Relaxed surfaces of ZnCd3Se4 (I-42m)

Miller indices refer to the conventional cell with roughly a = 6.0 Å, c = 12.1 Å. A slab's termination, or an adsorbate's site, needn't be the most stable one. Unless it was free, the lattice is the bulk crystal's, which may come from another functional.

A (110) slab (9 Cd, 12 Se and 3 Zn atoms), relaxed in r2SCAN with the first 8 atoms held:
24
Lattice="7.3538 0 0 -2.425 6.9425 0 0 0 25.1412" pbc="T T F"
Zn 0 0 11.447
Se 0.001 2.465 11.447
Cd 2.464 3.471 11.447
Se 2.602 6.129 11.447
Se -1.262 6.117 13.457
Cd 3.677 0 13.576
Cd -1.212 3.471 13.576
Se 3.627 2.646 13.694
Se 0.088 2.708 7.01
Se 2.401 5.967 7.01
Cd 7.03 0.23 7.678
Zn 2.15 3.694 7.716
Se 3.669 2.616 9.23
Cd -1.147 3.442 9.22
Cd 1.301 6.891 9.22
Se -1.215 6.083 9.489
Se 0.16 2.634 15.687
Se 2.495 5.923 15.687
Zn 2.506 3.442 15.78
Cd -2.381 6.911 15.775
Cd 3.336 0.216 17.331
Cd 5.825 3.721 17.331
Se 3.508 2.73 17.874
Se -1.34 6.172 18.084

A (102) slab (15 Cd, 20 Se and 5 Zn atoms), relaxed in r2SCAN:
40
Lattice="6.0204 0 0 0 16.9943 0 0 0 23.0986" pbc="T T F"
Se 1.49 4.274 7.033
Se 1.532 8.654 7.128
Se 1.592 12.606 7.14
Se 1.327 16.966 7.236
Cd 2.684 2.106 7.787
Cd 2.687 6.437 7.772
Zn 2.684 10.611 7.846
Cd 2.693 14.848 7.797
Cd 0.156 4.254 9.305
Cd 0.137 12.74 9.329
Zn 0.125 16.981 9.348
Se 4.723 2.02 9.41
Cd 0.133 8.503 9.359
Se 4.537 10.628 9.365
Se 4.707 14.965 9.435
Se 4.571 6.366 9.556
Se 1.488 0.004 11.439
Cd 3.11 2.119 11.511
Se 1.667 4.355 11.526
Zn 3.121 6.364 11.549
Cd 3.099 14.861 11.549
Se 1.667 8.373 11.572
Cd 3.11 10.61 11.588
Se 1.488 12.725 11.66
Se 4.571 6.363 13.542
Se 4.537 2.101 13.734
Cd 0.133 4.226 13.739
Se 4.723 10.708 13.689
Se 4.707 14.758 13.664
Cd 0.156 8.474 13.794
Zn 0.125 12.741 13.751
Cd 0.137 16.983 13.769
Zn 2.684 2.118 15.252
Cd 2.687 6.291 15.327
Cd 2.684 10.623 15.311
Cd 2.693 14.875 15.302
Se 1.327 12.757 15.863
Se 1.592 0.122 15.959
Se 1.532 4.075 15.971
Se 1.49 8.455 16.066

A (001) slab (9 Cd, 12 Se and 3 Zn atoms), relaxed in r2SCAN:
24
Lattice="6.0204 0 0 0 6.0204 0 0 0 32.3689" pbc="T T F"
Cd 0 3.01 8.492
Se 4.211 1.376 8.695
Se 1.81 4.644 8.695
Cd 0 0 10.17
Zn 3.01 3.01 10.155
Se 1.565 1.615 11.614
Se 4.455 4.405 11.614
Cd 3.01 0 13.145
Cd 0 3.01 13.226
Se 4.586 1.408 14.758
Se 1.434 4.612 14.758
Zn 0 0 16.184
Cd 3.01 3.01 16.184
Se 1.434 1.408 17.611
Se 4.586 4.612 17.611
Cd 0 3.01 19.143
Cd 3.01 0 19.224
Se 4.455 1.615 20.755
Se 1.565 4.405 20.755
Cd 0 0 22.199
Zn 3.01 3.01 22.214
Se 1.81 1.376 23.674
Se 4.211 4.644 23.674
Cd 0 3.01 23.876

A (103) slab (24 Cd, 32 Se and 8 Zn atoms), relaxed in r2SCAN with the first 22 atoms held:
64
Lattice="11.2503 0 0 3.2217 11.6019 0 0 0 27.701" pbc="T T F"
Se 4.871 0.122 11.784
Se 6.482 5.923 11.784
Zn 8.003 4.026 12.185
Zn 9.614 9.827 12.185
Se 10.284 4.868 12.587
Se 11.895 10.669 12.587
Cd 12.017 2.911 13.018
Cd 13.628 8.712 13.018
Se 3.171 3.893 13.541
Se 4.782 9.694 13.541
Cd 4.781 1.796 13.851
Cd 6.392 7.597 13.851
Se 7.242 2.762 14.16
Se 8.853 8.563 14.16
Cd 8.795 0.682 14.683
Cd 10.406 6.483 14.683
Se 11.289 1.464 15.114
Se 12.9 7.265 15.114
Zn 3.17 5.368 15.516
Zn 4.781 11.169 15.516
Se 3.841 0.409 15.917
Se 5.452 6.21 15.917
Se 7.336 5.98 7.184
Se 5.71 0.129 7.391
Cd 7.011 10.395 8.132
Cd 8.854 4.34 8.331
Se 11.426 4.714 8.304
Se 13.006 10.607 8.256
Cd 10.527 10.005 8.548
Se 3.879 3.629 9.059
Zn 1.584 3.155 9.379
Zn 2.886 8.905 9.365
Cd 7.113 6.983 9.463
Se 5.346 9.121 9.456
Cd 5.501 1.677 9.643
Se 7.971 2.59 10.168
Se 9.484 8.335 10.224
Cd 11.146 6.237 10.422
Cd 9.558 0.504 10.476
Se 0.807 1.392 10.835
Se 2.394 7.159 10.875
Cd 4.056 4.999 11.263
Cd 5.618 10.961 11.421
Cd 8.805 10.087 16.283
Cd 7.03 4.155 16.438
Se 9.55 5.174 16.818
Se 11.232 10.987 16.867
Cd 11.238 3.136 17.24
Cd 12.889 8.893 17.27
Se 2.437 4.123 17.53
Se 4.138 9.812 17.473
Cd 4.073 2.054 18.069
Cd 5.494 7.446 18.235
Se 8.086 8.38 18.248
Zn 8.197 1.305 18.309
Zn 10.082 6.899 18.345
Se 6.479 2.89 18.645
Cd 0.791 0.202 19.128
Se 10.216 1.959 19.387
Cd 2.667 6.04 19.37
Se 11.919 7.747 19.456
Cd 7.252 10.312 19.564
Se 3.059 0.842 20.296
Se 4.785 6.721 20.525
